Relaxed point defects in Ag2BeSiSe4 (I-4)

Each is one defect in a periodic cell, named by the atoms that it adds and removes. Nearby atoms may have rearranged, and its site needn't be the most stable one. Unless it was free, the lattice is the bulk crystal's, which may come from another functional.

Be in place of one Se atom (Ag12Be7Se23Si6, charge -1, atomic moments summing to 0.6 μB), loosely relaxed in r2SCAN:
48
Lattice="-8.8592 2.9531 -5.123 -2.9531 8.8592 5.123 2.9531 8.8592 -5.123" pbc="T T T"
Ag -6.25 8.863 -7.748
Ag -5.957 14.664 -7.371
Se -4.384 10.462 -6.554
Se -7.416 7.009 -6.311
Se -6.958 13.029 -5.597
Be -5.901 5.855 -5.085
Ag -8.872 8.882 -5.08
Be 0.014 11.773 -5.11
Ag -2.927 8.925 -4.983
Be -5.483 11.49 -4.989
Ag -3.138 14.37 -4.76
Be -5.337 13.485 -4.141
Se 1.105 7.46 -4.025
Se -7.069 4.44 -3.783
Se -4.714 7.295 -3.823
Se -6.94 10.196 -3.814
Se -1.208 10.483 -3.769
Se -7.159 16.53 -3.809
Ag -3.661 11.987 -3.411
Si -5.947 14.927 -2.659
Si -5.846 2.91 -2.579
Si 0.037 8.942 -2.572
Ag -8.701 11.889 -2.641
Ag -2.886 5.858 -2.531
Si -5.845 8.737 -2.452
Se -1.588 13.578 -1.452
Se -10.256 10.038 -1.368
Se -4.309 10.039 -1.35
Se -1.493 1.754 -1.295
Se -1.435 7.715 -1.264
Se -7.368 13.697 -1.257
Se -4.397 4.093 -1.23
Se -4.47 16.008 -1.226
Se -7.295 7.618 -1.041
Ag -5.818 11.845 -0.138
Be -2.95 14.785 -0.127
Be -8.857 8.906 -0.01
Be -2.906 8.867 -0.043
Ag -11.707 11.812 -0.034
Ag -0.028 12.059 0.04
Se -4.068 7.31 1.131
Se -7.612 10.384 1.165
Se -1.76 10.351 1.217
Se -4.056 13.305 1.216
Se -1.71 4.334 1.312
Si -2.929 5.878 2.524
Ag -5.881 8.765 2.496
Si -2.951 11.789 2.542

Be in place of one Se atom (Ag12Be7Se23Si6, charge -3, atomic moments summing to 0.5 μB), relaxed in r2SCAN:
48
Lattice="-8.8592 2.9531 -5.123 -2.9531 8.8592 5.123 2.9531 8.8592 -5.123" pbc="T T T"
Ag -6.229 8.746 -7.879
Ag -5.97 14.647 -7.439
Se -4.492 10.532 -6.624
Se -7.472 7.029 -6.317
Se -6.728 13.201 -5.42
Be -0.082 11.783 -5.158
Ag -8.836 20.606 -5.154
Be -5.974 5.872 -5.083
Ag -3.1 8.926 -5.088
Ag -8.793 14.985 -5.039
Be -5.46 11.516 -4.908
Ag -3.042 14.41 -4.579
Se 1.081 7.419 -3.986
Se -1.269 10.394 -3.962
Be -5.09 13.439 -4.02
Se -6.991 10.199 -3.883
Se -7.119 4.423 -3.829
Se -4.801 7.316 -3.835
Se -7.04 16.487 -3.735
Ag -3.537 11.829 -3.473
Si -5.881 2.931 -2.581
Ag -2.89 5.914 -2.583
Ag -8.647 11.914 -2.648
Si -5.802 14.823 -2.628
Ag -2.976 17.605 -2.592
Si -5.918 8.775 -2.462
Si 0.166 9.141 -2.502
Se -10.223 10.027 -1.351
Se -1.533 13.549 -1.4
Se -1.516 1.764 -1.306
Se -4.419 4.156 -1.295
Se -1.48 7.752 -1.344
Se -4.359 10.006 -1.308
Se -7.429 13.748 -1.216
Se -7.296 7.619 -1.065
Se -4.463 15.999 -1.135
Ag -5.869 11.877 -0.201
Be -2.913 8.817 -0.069
Be -2.903 14.788 -0.103
Ag -0.123 5.972 0.002
Be -8.828 8.876 0.004
Se -4.042 7.331 1.206
Se -1.772 10.337 1.202
Se -7.623 10.398 1.176
Se -4.064 13.279 1.188
Se -1.756 4.314 1.297
Si -2.969 11.776 2.524
Si -2.908 5.862 2.563

Be in place of one Ag atom (Ag11Be7Se24Si6, charge +1), relaxed in r2SCAN:
48
Lattice="-8.8592 2.9531 -5.123 -2.9531 8.8592 5.123 2.9531 8.8592 -5.123" pbc="T T T"
Ag -5.947 8.89 -7.69
Si -2.988 11.728 -7.675
Se -7.358 7.057 -6.38
Se -7.344 13.012 -6.359
Se -4.444 10.613 -6.315
Be -5.979 5.838 -5.163
Ag -8.849 8.867 -5.123
Be -5.912 11.818 -5.113
Be 0.011 11.781 -5.109
Ag -8.832 14.812 -5.107
Be -5.961 17.785 -5.083
Ag -3.002 8.773 -5.036
Se -7.23 4.225 -4
Se 1.339 7.551 -4.021
Se -7.074 10.353 -3.871
Se -1.158 10.35 -3.889
Se -4.764 13.3 -3.874
Se -4.861 7.285 -3.835
Se -7.064 16.278 -3.835
Ag -8.821 5.898 -2.604
Ag -2.952 5.9 -2.596
Si -5.952 8.848 -2.559
Si 0.07 8.933 -2.593
Ag -2.996 11.804 -2.571
Ag -8.862 11.788 -2.533
Si -5.901 14.776 -2.54
Se -1.412 7.695 -1.353
Se -4.428 4.078 -1.297
Se -7.497 7.755 -1.263
Se -4.43 9.988 -1.264
Se -1.492 13.602 -1.29
Se -7.387 13.596 -1.235
Se -4.406 15.926 -1.21
Se -1.307 1.648 -1.131
Se -10.519 10.193 -1.129
Ag -5.949 5.918 -0.051
Be -2.914 8.839 -0.086
Ag -5.846 11.836 0.021
Be -2.874 14.781 -0.035
Se -4.125 7.406 1.169
Se -1.751 10.294 1.193
Se -1.805 4.468 1.263
Se -7.682 10.316 1.258
Se -4.024 13.289 1.293
Si -3.014 5.957 2.534
Si -2.867 11.753 2.545
Ag -5.877 8.865 2.593
Be -2.958 8.853 5.109

Be in place of one Si atom (Ag12Be7Se24Si5, charge -2), relaxed in r2SCAN:
48
Lattice="-8.8592 2.9531 -5.123 -2.9531 8.8592 5.123 2.9531 8.8592 -5.123" pbc="T T T"
Ag -5.905 11.802 -10.23
Ag -5.827 8.752 -7.778
Si -2.949 11.778 -7.68
Ag -5.926 14.769 -7.608
Se -7.388 7.038 -6.358
Se -4.433 10.622 -6.384
Se -7.386 12.945 -6.319
Be -5.891 5.824 -5.153
Ag -2.892 8.802 -5.179
Ag -8.846 8.869 -5.122
Be -5.823 11.824 -5.091
Ag -8.819 14.849 -5.053
Be -5.983 17.702 -5.104
Ag -3.027 14.706 -5.043
Se -4.779 7.376 -3.89
Se -7.044 10.338 -3.877
Se -1.136 10.344 -3.857
Se -6.971 16.223 -3.878
Se -7.076 4.432 -3.823
Se 1.177 7.35 -3.83
Se -4.83 13.288 -3.848
Ag -3.018 11.864 -2.663
Ag -2.956 5.897 -2.618
Si -5.909 8.852 -2.559
Si 0.026 8.859 -2.554
Be -5.905 14.766 -2.571
Ag -8.779 11.903 -2.487
Ag -3.028 17.645 -2.473
Se -1.495 1.784 -1.277
Se -4.414 4.105 -1.253
Se -1.498 7.706 -1.27
Se -10.315 10.046 -1.307
Se -1.488 13.628 -1.275
Se -7.38 13.704 -1.274
Se -4.442 15.847 -1.265
Se -7.391 7.73 -1.228
Se -4.429 10.026 -1.242
Ag -5.969 11.894 -0.064
Be -2.971 14.837 -0.055
Be -2.954 2.94 -0.016
Be -2.966 8.865 -0.019
Se -1.795 4.415 1.243
Se -4.112 7.383 1.217
Se -7.706 10.329 1.233
Se -1.797 10.328 1.23
Se -4.077 13.287 1.219
Si -2.959 5.915 2.546
Si -2.949 11.809 2.544

Be in place of one Si atom (Ag12Be7Se24Si5, charge -1, atomic moments summing to 0.7 μB), relaxed in r2SCAN:
48
Lattice="-8.8592 2.9531 -5.123 -2.9531 8.8592 5.123 2.9531 8.8592 -5.123" pbc="T T T"
Ag -5.902 11.8 -10.234
Ag -5.818 8.771 -7.774
Si -2.951 11.781 -7.688
Ag -5.937 14.77 -7.618
Se -7.37 7.041 -6.372
Se -4.435 10.617 -6.376
Se -7.395 12.965 -6.303
Be -5.894 5.828 -5.136
Ag -2.884 8.823 -5.15
Ag -8.84 8.865 -5.135
Be -5.841 11.826 -5.085
Ag -3.01 14.694 -5.066
Ag -8.851 14.876 -5.066
Be -5.967 17.681 -5.123
Se -4.77 7.379 -3.896
Se -7.06 10.345 -3.87
Se -1.125 10.348 -3.856
Se -6.974 16.203 -3.878
Se -7.086 4.429 -3.823
Se 1.181 7.355 -3.821
Se -4.83 13.312 -3.849
Ag -2.999 11.89 -2.686
Ag -2.953 5.889 -2.623
Si -5.906 8.858 -2.567
Si 0.027 8.859 -2.541
Ag -8.806 11.899 -2.477
Be -5.903 14.758 -2.516
Ag -3.032 17.651 -2.468
Se -1.484 1.78 -1.278
Se -4.411 4.094 -1.259
Se -1.5 7.7 -1.275
Se -10.321 10.032 -1.299
Se -4.413 10.053 -1.272
Se -1.507 13.639 -1.287
Se -7.385 13.685 -1.257
Se -7.374 7.713 -1.237
Se -4.441 15.855 -1.24
Ag -5.979 11.859 -0.062
Be -2.942 2.938 -0.027
Be -2.958 8.868 -0.028
Be -2.976 14.831 -0.017
Se -1.796 4.42 1.233
Se -4.128 7.399 1.217
Se -7.717 10.306 1.234
Se -1.781 10.322 1.229
Se -4.087 13.266 1.209
Si -2.957 5.925 2.526
Si -2.944 11.804 2.545

Si in place of one Se atom (Ag12Be6Se23Si7, charge -2), relaxed in r2SCAN:
48
Lattice="-8.8592 2.9531 -5.123 -2.9531 8.8592 5.123 2.9531 8.8592 -5.123" pbc="T T T"
Ag -5.965 8.773 -7.749
Ag -5.885 14.756 -7.538
Se -4.465 10.611 -6.49
Se -7.439 7.06 -6.344
Se -7.372 12.909 -6.339
Be -5.845 11.781 -5.156
Be -5.942 5.909 -5.114
Ag -2.985 8.905 -5.14
Ag -8.758 14.797 -5.086
Be -5.892 17.701 -5.119
Ag -3.029 14.673 -4.794
Si -4.725 13.193 -3.974
Se -4.793 7.399 -3.881
Se 1.145 7.379 -3.885
Se -7.058 10.325 -3.904
Se -1.183 10.375 -3.868
Se -7.07 4.435 -3.847
Se -7.014 16.297 -3.831
Ag -3.086 11.969 -2.706
Si -5.772 14.657 -2.674
Si -5.883 2.935 -2.572
Ag -2.98 5.908 -2.611
Si -0.008 8.889 -2.59
Ag -2.996 17.626 -2.561
Si -5.926 8.877 -2.542
Ag -8.765 11.875 -2.54
Se -1.503 1.775 -1.287
Se -4.408 4.12 -1.268
Se -1.505 7.701 -1.298
Se -10.268 10.029 -1.275
Se -7.332 7.697 -1.191
Se -4.411 10.008 -1.235
Se -1.444 13.62 -1.219
Se -7.437 13.722 -1.241
Se -4.454 15.923 -1.185
Ag -5.925 11.899 -0.123
Be -2.974 2.942 -0.028
Ag -0.048 5.93 0.049
Be -2.945 8.854 -0.024
Ag -11.794 11.804 -0.006
Be -2.944 14.792 -0.039
Se -4.05 7.377 1.242
Se -7.662 10.348 1.213
Se -1.784 10.335 1.226
Se -4.087 13.292 1.226
Se -1.79 4.373 1.284
Si -2.96 11.799 2.539
Si -2.923 5.897 2.581

Si in place of one Ag atom (Ag11Be6Se24Si7, charge +3), loosely relaxed in r2SCAN:
48
Lattice="-8.8592 2.9531 -5.123 -2.9531 8.8592 5.123 2.9531 8.8592 -5.123" pbc="T T T"
Ag -5.934 8.914 -7.65
Si -2.959 11.788 -7.545
Se -7.214 13.175 -6.452
Se -7.411 7.077 -6.424
Se -4.454 10.65 -6.291
Be -5.952 5.998 -5.187
Ag -2.932 8.826 -5.083
Be -5.826 11.863 -5.054
Ag -2.984 14.749 -5.049
Be -6.047 17.687 -5.034
Se -4.74 7.323 -3.876
Se 1.208 7.418 -3.93
Se -7.096 10.352 -3.902
Se -1.174 10.416 -3.88
Se -7.234 4.583 -3.753
Se -4.747 13.285 -3.769
Se -7.126 16.231 -3.803
Si -5.925 8.82 -2.68
Si 0.026 8.908 -2.707
Si -8.848 5.906 -2.558
Ag -2.845 5.924 -2.554
Ag -8.858 11.853 -2.56
Si 0.05 14.732 -2.457
Si -5.94 14.777 -2.491
Ag -3.074 11.693 -2.448
Se -1.508 1.726 -1.402
Se -7.558 7.523 -1.322
Se -1.363 7.797 -1.277
Se -1.489 13.569 -1.276
Se -4.401 15.971 -1.274
Se -4.392 4.155 -1.232
Se -4.594 9.87 -1.154
Se -10.298 10.04 -1.221
Se -7.439 13.61 -1.194
Be -2.919 2.841 -0.105
Ag -0.002 5.921 -0.059
Be -2.921 8.83 -0.043
Ag -5.902 11.848 0.04
Ag -0.02 11.815 0.02
Be -2.936 14.794 -0.049
Se -3.958 7.228 1.178
Se -1.793 10.305 1.196
Se -7.802 10.405 1.236
Se -4.077 13.318 1.194
Se -1.572 4.246 1.316
Ag -5.897 8.78 2.385
Si -2.949 11.805 2.484
Ag -2.929 8.928 5.079

Si in place of one Ag atom (Ag11Be6Se24Si7, charge +2, atomic moments summing to 0.6 μB), relaxed in r2SCAN:
48
Lattice="-8.8592 2.9531 -5.123 -2.9531 8.8592 5.123 2.9531 8.8592 -5.123" pbc="T T T"
Ag -5.938 8.86 -7.642
Si -2.903 11.738 -7.608
Se -7.24 13.125 -6.44
Se -7.399 7.05 -6.346
Se -4.429 10.626 -6.34
Be -5.897 5.924 -5.162
Ag -8.841 3.01 -5.086
Ag -2.931 8.835 -5.085
Be -5.825 11.844 -5.11
Ag -2.976 14.761 -5.127
Be -6.007 17.682 -5.098
Se -4.739 7.332 -3.874
Se 1.184 7.393 -3.885
Se -7.071 10.353 -3.925
Se -1.166 10.386 -3.867
Se -7.048 4.438 -3.796
Se -4.737 13.293 -3.833
Se -7.102 16.233 -3.838
Si -8.857 5.895 -2.747
Si -5.929 8.828 -2.66
Si 0.035 8.905 -2.642
Ag -8.867 11.817 -2.58
Ag -2.887 5.931 -2.535
Ag -3.019 11.762 -2.504
Si -5.919 14.769 -2.53
Si -0.032 14.8 -2.487
Se -7.538 7.57 -1.357
Se -1.488 1.763 -1.289
Se -1.399 7.789 -1.251
Se -4.389 4.112 -1.233
Se -4.534 9.934 -1.224
Se -10.335 10.051 -1.225
Se -7.409 13.588 -1.244
Se -1.511 13.605 -1.244
Se -4.419 15.938 -1.246
Be -2.937 2.903 -0.038
Ag -0.022 5.911 -0.008
Be -2.951 8.862 -0.033
Ag -5.891 11.841 0.029
Ag -0.018 11.818 0.006
Be -2.961 14.777 -0.003
Se -4.077 7.342 1.202
Se -7.722 10.314 1.218
Se -1.806 10.321 1.221
Se -1.767 4.404 1.308
Se -4.095 13.306 1.254
Ag -5.904 8.821 2.494
Si -2.949 11.805 2.545

Si in place of one Be atom (Ag12Be5Se24Si7, charge +2), relaxed in r2SCAN:
48
Lattice="-8.8592 2.9531 -5.123 -2.9531 8.8592 5.123 2.9531 8.8592 -5.123" pbc="T T T"
Ag -5.976 8.777 -7.741
Se -7.381 7.053 -6.351
Se -4.435 10.586 -6.405
Se -7.401 13.021 -6.396
Be -5.921 5.898 -5.13
Si -5.917 11.806 -5.132
Ag -2.892 8.8 -5.03
Se -7.072 4.432 -3.879
Se -4.749 7.361 -3.876
Se 1.169 7.36 -3.913
Se -1.113 10.333 -3.877
Se -4.7 13.298 -3.854
Se -7.05 16.25 -3.891
Se -7.124 10.328 -3.838
Si -5.862 3.006 -2.593
Ag -2.949 5.878 -2.558
Ag -8.819 5.954 -2.605
Si -0.036 8.775 -2.613
Si -5.841 8.821 -2.524
Ag -2.895 11.752 -2.528
Ag -8.952 11.867 -2.494
Si -5.962 14.804 -2.516
Se -1.479 1.798 -1.266
Se -7.403 7.738 -1.265
Se -1.5 7.703 -1.254
Se -1.505 13.616 -1.289
Se -4.404 15.913 -1.281
Se -4.428 4.104 -1.214
Se -10.333 10.006 -1.245
Se -4.427 10.043 -1.228
Se -7.395 13.595 -1.232
Ag -0.067 5.866 -0.068
Ag -5.856 5.979 -0.075
Be -2.921 2.94 -0.027
Be -8.866 8.885 -0.01
Be -2.955 8.872 -0.004
Be -2.96 14.74 -0.02
Ag -5.919 11.803 0.069
Ag -0.061 11.901 0.083
Se -4.087 7.399 1.241
Se -1.805 10.338 1.232
Se -4.103 13.299 1.244
Se -1.805 4.401 1.255
Se -7.724 10.312 1.285
Si -2.95 5.905 2.545
Ag -5.876 8.866 2.556
Si -2.955 11.817 2.554
Ag -2.947 8.867 5.088
